Relaxed structures: Ti3TaIn2C2

Films of Ti3TaIn2C2 with (11-20) faces were cut to different thicknesses. Each has the bulk's composition, and bare surfaces. The in-plane lattice was held at the bulk's, and all atoms relaxed.

The (11-20) surface of Ti3TaIn2C2 (P3m1), 4.7 Å film, relaxed in r2SCAN:
24
Lattice="14.2684 0 0 0 5.4126 0 0 0 16.1045" pbc="T T F"
In 11.848 1.117 6.448
In 4.738 2.483 6.433
Ti 7.195 0.748 6.643
Ti 0.073 2.844 6.552
Ti 9.442 2.834 6.644
C 1.111 4.548 6.554
C 8.31 4.495 6.587
Ta 2.286 0.784 6.702
Ti 14.191 0.047 8.052
C 1.016 1.837 8.052
C 8.319 1.785 8.052
Ta 2.322 3.61 8.052
Ti 7.171 3.575 8.052
In 11.894 3.805 8.052
In 4.799 5.177 8.052
Ti 9.474 5.41 8.052
Ta 2.286 0.784 9.403
Ti 7.195 0.748 9.462
Ti 9.442 2.834 9.46
C 8.31 4.495 9.518
Ti 0.073 2.844 9.553
C 1.111 4.548 9.55
In 11.848 1.117 9.657
In 4.738 2.483 9.671

The (11-20) surface of Ti3TaIn2C2 (P3m1), 4.7 Å film, relaxed in PBEsol:
24
Lattice="14.1557 0 0 0 5.3771 0 0 0 16.1045" pbc="T T F"
In 4.705 2.491 6.445
In 11.757 1.086 6.463
Ti 0.056 2.815 6.571
C 1.1 4.512 6.563
C 8.247 4.469 6.595
Ta 2.269 0.788 6.701
Ti 7.141 0.757 6.654
Ti 9.367 2.808 6.654
Ti 14.08 0.039 8.052
C 1.014 1.823 8.052
C 8.256 1.777 8.052
Ta 2.306 3.58 8.052
Ti 7.113 3.554 8.052
In 11.797 3.761 8.052
In 4.762 5.166 8.052
Ti 9.399 5.373 8.052
Ta 2.269 0.788 9.403
Ti 7.141 0.757 9.451
Ti 0.056 2.815 9.534
Ti 9.367 2.808 9.451
C 1.1 4.512 9.542
C 8.247 4.469 9.51
In 11.757 1.086 9.642
In 4.705 2.491 9.66

The (11-20) surface of Ti3TaIn2C2 (P3m1), 6.2 Å film, relaxed in r2SCAN:
32
Lattice="14.2684 0 0 0 5.4126 0 0 0 17.6567" pbc="T T F"
In 11.853 1.12 6.54
In 4.75 2.5 6.513
Ti 0.125 2.77 6.484
Ti 7.194 0.743 6.607
Ta 2.233 0.812 6.592
Ti 9.413 2.861 6.593
C 1.131 4.53 6.569
C 8.318 4.52 6.61
In 11.877 3.76 7.913
In 4.76 5.246 7.923
C 1.087 1.803 8.039
C 8.306 1.804 7.971
Ti 9.448 0.007 8.086
Ti 14.239 0.018 8.07
Ta 2.31 3.593 8.058
Ti 7.172 3.607 8.083
Ta 2.31 0.887 9.599
Ti 7.172 0.901 9.574
Ti 9.448 2.713 9.571
Ti 14.239 2.725 9.586
C 1.087 4.509 9.618
In 11.877 1.053 9.743
In 4.76 2.539 9.734
C 8.306 4.51 9.685
C 8.318 1.814 11.047
Ti 7.194 3.449 11.05
Ti 9.413 0.154 11.063
C 1.131 1.823 11.088
Ta 2.233 3.518 11.065
In 11.853 3.826 11.117
In 4.75 5.206 11.144
Ti 0.125 0.063 11.173

The (11-20) surface of Ti3TaIn2C2 (P3m1), 6.2 Å film, relaxed in PBEsol:
32
Lattice="14.1557 0 0 0 5.3771 0 0 0 17.6567" pbc="T T F"
In 4.715 2.506 6.525
Ti 0.107 2.757 6.513
Ta 2.233 0.801 6.62
Ti 7.141 0.751 6.621
In 11.759 1.091 6.558
Ti 9.337 2.83 6.607
C 1.11 4.499 6.575
C 8.253 4.49 6.62
In 11.78 3.722 7.921
In 4.734 5.225 7.936
C 1.075 1.792 8.043
C 8.243 1.792 7.988
Ti 9.376 0.004 8.093
Ti 14.124 0.017 8.079
Ta 2.291 3.569 8.065
Ti 7.117 3.585 8.089
Ta 2.291 0.88 9.591
Ti 7.117 0.897 9.568
Ti 9.376 2.693 9.564
Ti 14.124 2.705 9.578
C 1.075 4.48 9.614
In 11.78 1.034 9.736
In 4.734 2.536 9.721
C 8.243 4.481 9.668
Ti 9.337 0.141 11.049
C 8.253 1.801 11.037
Ti 7.141 3.44 11.036
Ta 2.233 3.489 11.037
Ti 0.107 0.068 11.144
C 1.11 1.811 11.082
In 11.759 3.78 11.098
In 4.715 5.195 11.132

The (11-20) surface of Ti3TaIn2C2 (P3m1), 7.8 Å film, relaxed in r2SCAN:
40
Lattice="14.2684 0 0 0 5.4126 0 0 0 19.209" pbc="T T F"
In 4.757 2.535 6.432
In 11.84 1.085 6.509
Ti 0.134 2.768 6.504
Ta 2.245 0.832 6.603
Ti 7.187 0.758 6.605
Ti 9.404 2.851 6.616
C 1.145 4.53 6.555
C 8.299 4.513 6.613
In 11.886 3.733 7.948
In 4.755 5.282 7.906
Ti 14.247 0.021 8.027
C 8.294 1.8 7.998
Ta 2.338 3.591 8.013
C 1.091 1.807 8.061
Ti 7.152 3.601 8.051
Ti 9.439 5.411 8.056
Ta 2.324 0.885 9.604
Ti 7.177 0.891 9.604
In 11.847 0.974 9.604
In 4.78 2.645 9.604
Ti 0.02 2.715 9.604
Ti 9.417 2.709 9.604
C 1.12 4.5 9.604
C 8.293 4.503 9.604
C 1.091 1.807 11.148
Ti 14.247 0.021 11.182
C 8.294 1.8 11.211
Ta 2.338 3.591 11.196
Ti 7.152 3.601 11.158
Ti 9.439 5.411 11.153
In 11.886 3.733 11.261
In 4.755 5.282 11.303
Ta 2.245 0.832 12.606
Ti 7.187 0.758 12.604
Ti 9.404 2.851 12.593
C 8.299 4.513 12.596
In 11.84 1.085 12.7
Ti 0.134 2.768 12.705
C 1.145 4.53 12.654
In 4.757 2.535 12.777

The (11-20) surface of Ti3TaIn2C2 (P3m1), 7.8 Å film, relaxed in PBEsol:
40
Lattice="14.1557 0 0 0 5.3771 0 0 0 19.209" pbc="T T F"
In 11.748 1.053 6.525
In 4.719 2.542 6.45
Ti 0.112 2.754 6.539
Ta 2.238 0.822 6.626
Ti 7.137 0.768 6.626
Ti 9.33 2.821 6.635
C 1.126 4.499 6.567
C 8.236 4.483 6.626
In 4.729 5.262 7.923
Ti 14.13 0.02 8.04
C 8.233 1.788 8.022
Ta 2.319 3.568 8.027
In 11.787 3.693 7.958
C 1.08 1.796 8.067
Ti 7.099 3.579 8.06
Ti 9.369 5.374 8.066
Ta 2.301 0.881 9.604
Ti 7.124 0.884 9.604
In 11.754 0.956 9.604
In 4.747 2.635 9.604
Ti 0.013 2.697 9.604
Ti 9.348 2.693 9.604
C 1.106 4.471 9.604
C 8.231 4.474 9.604
C 1.08 1.796 11.142
Ti 7.099 3.579 11.149
Ti 9.369 5.374 11.143
Ti 14.13 0.02 11.169
C 8.233 1.788 11.187
Ta 2.319 3.568 11.182
In 11.787 3.693 11.251
In 4.729 5.262 11.286
Ta 2.238 0.822 12.583
Ti 7.137 0.768 12.583
Ti 9.33 2.821 12.574
C 1.126 4.499 12.642
C 8.236 4.483 12.583
In 11.748 1.053 12.684
Ti 0.112 2.754 12.67
In 4.719 2.542 12.759
